Relaxed crystal structures

CsK2AuO (I4/mcm), relaxed in r2SCAN+rVV10:
{"group": "I4/mcm", "cell": {"a": 7.291, "c": 11.551}, "sites": [["Cs", "4a", 0, 0, 0.25], ["Au", "4b", 0, 0.5, 0.25], ["O", "4c", 0, 0, 0], ["K", "8h", 0.2078, 0.7078, 0]]}

KTlO2 (I4/mcm), relaxed in r2SCAN+rVV10:
{"group": "I4/mcm", "cell": {"a": 6.567, "c": 6.179}, "sites": [["K", "4a", 0, 0, 0.25], ["Tl", "4b", 0, 0.5, 0.25], ["O", "8h", 0.1659, 0.6659, 0]]}

KBiTe2 (I4/mcm), relaxed in r2SCAN+rVV10:
{"group": "I4/mcm", "cell": {"a": 8.585, "c": 7.875}, "sites": [["K", "4a", 0, 0, 0.25], ["Bi", "4b", 0, 0.5, 0.25], ["Te", "8h", 0.1916, 0.6916, 0]]}

KSbTe2 (I4/mcm), relaxed in r2SCAN+rVV10:
{"group": "I4/mcm", "cell": {"a": 8.511, "c": 7.795}, "sites": [["K", "4a", 0, 0, 0.25], ["Sb", "4b", 0, 0.5, 0.25], ["Te", "8h", 0.188, 0.688, 0]]}

KBiO2 (I4/mcm), relaxed in r2SCAN+rVV10:
{"group": "I4/mcm", "cell": {"a": 6.628, "c": 6.315}, "sites": [["K", "4a", 0, 0, 0.25], ["Bi", "4b", 0, 0.5, 0.25], ["O", "8h", 0.178, 0.678, 0]]}
